Relaxed surfaces of MgIn2SnAs4 (I-42m)

Miller indices refer to the conventional cell with roughly a = 6.2 Å, c = 12.3 Å. A slab's termination, or an adsorbate's site, needn't be the most stable one. Unless it was free, the lattice is the bulk crystal's, which may come from another functional.

A (110) slab (12 As, 6 In, 3 Mg and 3 Sn atoms), relaxed in r2SCAN+rVV10 with the first 8 atoms held:
24
Lattice="7.3871 0 0 -2.3918 6.9892 0 0 0 25.0844" pbc="T T F"
Mg 0 0 11.465
As 0.044 2.602 11.465
Sn 2.498 3.495 11.465
As 2.548 6.106 11.465
In 3.694 0 13.613
As 3.7 2.636 13.619
In -1.196 3.495 13.613
As -1.19 6.13 13.607
As -0.153 2.703 6.921
As 2.389 6.259 6.921
Sn 7.025 0.259 7.611
Mg 2.169 3.73 7.57
As 3.71 2.628 9.323
In -1.169 3.459 9.255
As -1.162 6.11 9.304
In 1.344 6.975 9.255
As 0.11 2.614 15.742
As 2.558 6.039 15.742
Sn -2.39 6.988 15.787
Mg 2.596 3.424 15.909
In 3.424 0.315 17.432
In 5.806 3.647 17.432
As -1.305 6.213 18.044
As 3.566 2.731 18.27

A (102) slab (20 As, 10 In, 5 Mg and 5 Sn atoms), relaxed in r2SCAN+rVV10:
40
Lattice="6.0747 0 0 0 17.0904 0 0 0 22.9263" pbc="T T F"
As 1.374 12.867 6.841
As 1.535 0.055 6.923
As 1.488 4.208 7.017
As 1.366 8.511 6.955
Mg 2.682 10.723 7.474
In 2.714 14.898 7.642
In 2.737 6.434 7.68
Sn 2.766 2.092 7.771
Sn 0.116 8.576 9.23
As 4.662 10.693 9.178
In 0.21 12.801 9.19
Mg 0.174 17.058 9.223
In 0.107 4.267 9.323
As 4.713 14.953 9.33
As 4.713 2.082 9.44
As 4.685 6.425 9.388
In 3.141 10.697 11.329
As 1.605 8.526 11.412
As 1.597 17.029 11.446
As 1.605 4.246 11.514
Mg 3.115 6.386 11.463
As 1.597 12.834 11.48
Sn 3.193 14.931 11.463
In 3.141 2.075 11.597
As 4.685 6.347 13.539
As 4.713 10.69 13.486
In 0.107 8.505 13.603
As 4.713 14.909 13.597
As 4.662 2.079 13.748
Sn 0.116 4.196 13.696
Mg 0.174 12.804 13.703
In 0.21 17.061 13.737
In 2.737 6.338 15.247
Sn 2.766 10.68 15.155
In 2.714 14.964 15.284
Mg 2.682 2.049 15.452
As 1.488 8.564 15.909
As 1.366 4.261 15.971
As 1.535 12.717 16.003
As 1.374 16.996 16.085

A (103) slab (32 As, 16 In, 8 Mg and 8 Sn atoms), relaxed in r2SCAN+rVV10:
64
Lattice="6.0747 0 0 0 21.8309 0 0 0 27.7185" pbc="T T F"
As 4.502 5.41 7.294
Sn 5.288 2.952 7.808
As 2.432 15.442 8.054
As 4.213 9.663 8.165
As 1.539 20.17 8.178
In 5.632 7.476 8.436
In 2.929 17.987 8.685
Mg 2.902 0.456 8.934
As 1.574 2.782 8.985
Mg 5.465 11.709 9.123
As 4.274 14.144 9.22
In 2.967 4.998 9.427
In 0.305 15.698 9.808
As 1.505 7.102 10.119
As 4.929 17.868 10.334
Sn 2.952 9.286 10.407
Sn 0.258 20.049 10.454
As 4.715 0.269 10.803
As 1.43 11.413 10.845
In 0.102 2.445 11.203
As 4.573 4.559 11.536
In 3.102 13.433 11.494
As 1.591 15.468 12.084
Mg 6.001 6.655 12.152
Mg 3.245 17.488 12.33
As 4.482 8.769 12.516
As 1.72 19.598 12.596
In 0.029 10.794 13.024
In 3.251 21.701 12.985
As 1.645 1.977 13.274
Sn 3.077 4.123 13.628
As 4.588 12.878 13.585
As 1.551 6.203 14.133
Sn 0.04 14.957 14.091
As 4.682 17.103 14.444
In 3.067 8.286 14.695
In 0.213 19.211 14.733
As 4.757 21.314 15.123
As 1.445 10.312 15.203
Mg 0.208 1.592 15.389
As 4.628 3.613 15.635
Mg 2.964 12.426 15.566
In 0.065 5.648 16.224
As 1.536 14.522 16.183
In 3.139 16.636 16.515
As 4.467 7.668 16.874
As 1.678 18.811 16.916
Sn 5.99 9.794 17.312
Sn 3.295 20.862 17.265
As 1.892 1.212 17.385
As 4.542 11.978 17.599
In 3.342 3.382 17.91
In 6.005 14.082 18.292
As 1.236 4.937 18.498
Mg 2.427 7.372 18.596
As 4.612 16.299 18.734
Mg 5.94 18.624 18.785
In 5.966 1.093 19.034
In 2.594 11.605 19.283
As 4.576 20.742 19.54
As 1.176 9.418 19.553
As 5.469 3.638 19.665
Sn 2.25 16.129 19.91
As 1.465 13.671 20.425

A (211) slab (16 As, 8 In, 4 Mg and 4 Sn atoms), relaxed in r2SCAN+rVV10 with the first 12 atoms held:
32
Lattice="7.3871 0 0 -0.1059 11.3297 0 0 0 24.608" pbc="T T F"
In 6.085 5.653 10.482
As 3.594 6.45 10.803
Mg 4.889 1.605 11.145
As 2.442 2.423 11.48
In 3.588 8.887 11.807
As 1.096 9.68 12.138
Sn 2.392 4.839 12.47
As 7.325 5.665 12.808
In 1.196 0.791 13.132
As 6.091 1.588 13.452
Mg 7.281 8.073 13.795
As 4.834 8.89 14.13
As 2.178 3.971 7.271
Sn 4.223 2.608 7.819
As 0.868 11.207 7.927
In 3.393 11.174 8.367
As 7.085 7.214 8.589
Mg 2.006 6.074 8.785
In 1.126 2.299 9.108
As 6.083 3.24 9.474
Sn 0.03 9.493 9.74
As 4.977 10.458 10.247
In 6.157 3.952 14.617
As 3.558 4.856 14.844
Sn 4.996 0.016 15.151
In 3.048 7.426 15.336
As 2.558 0.843 15.43
Mg 1.887 3.241 16.102
As 0.77 7.932 16.345
In 0.772 10.501 16.483
As 6.873 3.17 17.07
As 6.313 0.756 17.351
